Relaxed structures: Ca2BN

One point defect at a time was put into Ca2BN: Ca vacancy (3-fold site); Ca interstitial. The perfect cell has 24 atoms. Its lattice was held, and the atoms relaxed.

Ca2BN (C2/m), relaxed in r2SCAN (VASP):
{"group": "C2/m", "cell": {"a": 12.904, "b": 3.571, "c": 9.309, "beta": 131.85}, "sites": [["B", "4i", 0.0726, 0.5, 0.6119], ["Ca", "4i", 0.0605, 0, 0.3483], ["Ca", "4i", 0.2107, 0.5, 0.1167], ["N", "4i", 0.1246, 0.5, 0.7999]]}

Ca2BN (C2/m), relaxed in PBEsol (Quantum ESPRESSO):
{"group": "C2/m", "cell": {"a": 12.617, "b": 3.526, "c": 9.203, "beta": 131.48}, "sites": [["B", "4i", 0.075, 0.5, 0.6121], ["Ca", "4i", 0.0611, 0, 0.35], ["Ca", "4i", 0.2083, 0.5, 0.1143], ["N", "4i", 0.1257, 0.5, 0.8013]]}

A neutral Ca vacancy (3-fold site) in Ca2BN (C2/m), 24-atom cell, relaxed in r2SCAN (VASP):
23
Lattice="6.452 5.356 -0.0534 -6.452 5.356 0.0534 0.2988 5.356 6.9315" pbc="T T T"
Ca 2.088 5.317 0.743
Ca -4.364 7.181 0.796
Ca 2.08 8.927 0.85
N 3.68 7.119 1.34
N -2.772 5.379 1.393
N -2.906 8.927 1.509
Ca -1.368 7.2 2.352
Ca -1.368 10.653 2.352
Ca -1.361 3.571 2.5
B 3.167 7.119 2.637
B -3.285 5.379 2.69
B -3.369 8.927 2.797
B 3.578 7.008 4.199
B 3.578 10.845 4.199
B -2.863 8.927 4.342
Ca 1.58 5.326 4.523
Ca 1.58 12.527 4.523
Ca 1.82 8.927 4.552
N 3.038 6.979 5.459
N 3.038 10.875 5.459
N -3.351 8.927 5.634
Ca -1.702 7.099 6.114
Ca -1.702 10.755 6.114

A neutral Ca vacancy (3-fold site) in Ca2BN (C2/m), 24-atom cell, relaxed in PBEsol (Quantum ESPRESSO):
23
Lattice="6.308 5.2886 -0.063 -6.308 5.2886 0.063 0.2815 5.2886 6.8923" pbc="T T T"
Ca 2.034 5.25 0.725
Ca -4.274 7.09 0.788
Ca 2.015 8.814 0.829
N 3.595 7.032 1.315
N -2.713 5.308 1.378
N -2.839 8.814 1.494
Ca -1.346 7.108 2.368
Ca -1.346 10.521 2.368
Ca -1.341 3.526 2.485
B 3.068 7.028 2.616
B -3.24 5.312 2.679
B -3.32 8.814 2.785
B 3.516 6.908 4.17
B 3.516 10.721 4.17
B -2.784 8.814 4.322
Ca 1.538 5.257 4.48
Ca 1.793 8.814 4.517
Ca 1.538 12.372 4.48
N 2.964 6.883 5.434
N 2.964 10.746 5.434
N -3.288 8.814 5.617
Ca -1.662 7.017 6.097
Ca -1.662 10.612 6.097
